Relaxed surfaces of Pt4Zn3Al (I4/mmm)

Miller indices refer to the conventional cell with roughly a = 4.1 Å, c = 14.0 Å. A slab's termination, or an adsorbate's site, needn't be the most stable one. Unless it was free, the lattice is the bulk crystal's, which may come from another functional.

A (114) slab (4 Al, 16 Pt and 12 Zn atoms), relaxed in RPBE:
32
Lattice="5.7789 0 0 2.8895 9.1918 0 0 0 21.0251" pbc="T T F"
Zn 5.779 0.288 6.919
Zn 2.889 4.839 7.009
Zn 5.779 4.861 7.047
Al 2.889 0.289 7.186
Pt 1.455 2.526 7.225
Pt 4.324 2.526 7.225
Pt 4.323 7.249 7.257
Pt 7.235 7.249 7.257
Pt 1.429 0.491 9.396
Pt 4.35 0.491 9.396
Zn 5.779 2.821 9.38
Zn 2.889 2.858 9.414
Pt 4.339 5.175 9.413
Pt 7.219 5.175 9.413
Al 2.889 7.442 9.384
Zn 5.779 7.436 9.42
Zn 2.889 0.884 11.611
Zn 5.779 0.921 11.646
Pt 1.429 3.25 11.629
Pt 4.35 3.25 11.629
Zn 2.889 5.497 11.606
Al 5.779 5.492 11.641
Pt 4.329 7.759 11.612
Pt 7.229 7.759 11.612
Pt 1.455 1.216 13.8
Pt 4.324 1.216 13.8
Al 2.889 3.453 13.839
Pt 4.345 5.685 13.768
Pt 7.213 5.685 13.768
Zn 2.889 8.072 13.978
Zn 5.779 8.095 14.016
Zn 5.779 3.454 14.106

A (114) slab with O added as an adsorbate (4 Al, 1 O, 16 Pt and 12 Zn atoms), relaxed in RPBE with the first 16 atoms held:
33
Lattice="5.7789 0 0 2.8895 9.1918 0 0 0 21.0251" pbc="T T F"
Zn 5.779 0.288 5.669
Zn 2.889 4.839 5.759
Zn 5.779 4.861 5.797
Al 2.889 0.289 5.936
Pt 1.455 2.526 5.975
Pt 4.324 2.526 5.975
Pt 4.323 7.249 6.007
Pt 7.235 7.249 6.007
Pt 1.429 0.491 8.146
Pt 4.35 0.491 8.146
Zn 5.779 2.821 8.13
Al 2.889 7.442 8.134
Zn 2.889 2.858 8.164
Pt 4.339 5.175 8.163
Pt 7.219 5.175 8.163
Zn 5.779 7.436 8.17
Zn 2.895 0.944 10.334
Zn 2.871 5.53 10.345
Pt 4.317 7.796 10.33
Zn 5.758 0.988 10.361
Pt 1.446 3.293 10.418
Al 5.804 5.532 10.374
Pt 7.218 7.821 10.377
Pt 4.363 3.345 10.467
Pt 4.362 5.797 12.447
Pt 1.437 1.189 12.479
Pt 7.23 6.003 12.504
Pt 4.311 1.284 12.55
Al 2.871 3.454 12.702
Zn 2.909 8.184 12.724
Zn 5.764 8.196 12.758
Zn 5.74 3.474 12.939
O 1.629 4.224 13.754

A (114) slab with O added as an adsorbate (4 Al, 1 O, 16 Pt and 12 Zn atoms), relaxed in RPBE with the first 16 atoms held:
33
Lattice="5.7789 0 0 2.8895 9.1918 0 0 0 21.0251" pbc="T T F"
Zn 5.779 0.288 5.669
Zn 2.889 4.839 5.759
Zn 5.779 4.861 5.797
Al 2.889 0.289 5.936
Pt 1.455 2.526 5.975
Pt 4.324 2.526 5.975
Pt 4.323 7.249 6.007
Pt 7.235 7.249 6.007
Pt 1.429 0.491 8.146
Pt 4.35 0.491 8.146
Zn 5.779 2.821 8.13
Al 2.889 7.442 8.134
Zn 2.889 2.858 8.164
Pt 4.339 5.175 8.163
Pt 7.219 5.175 8.163
Zn 5.779 7.436 8.17
Zn 2.889 0.936 10.336
Zn 5.782 0.991 10.342
Zn 2.891 5.552 10.349
Pt 1.448 3.336 10.427
Pt 4.341 3.334 10.426
Al 5.779 5.566 10.407
Pt 4.334 7.811 10.368
Pt 7.225 7.813 10.368
Pt 1.432 1.194 12.521
Pt 4.351 1.192 12.517
Pt 4.313 5.905 12.532
Pt 7.243 5.908 12.529
Al 2.892 3.229 12.653
Zn 5.782 3.5 12.693
Zn 2.893 8.172 12.757
Zn 5.778 8.152 12.786
O 2.89 4.638 13.724
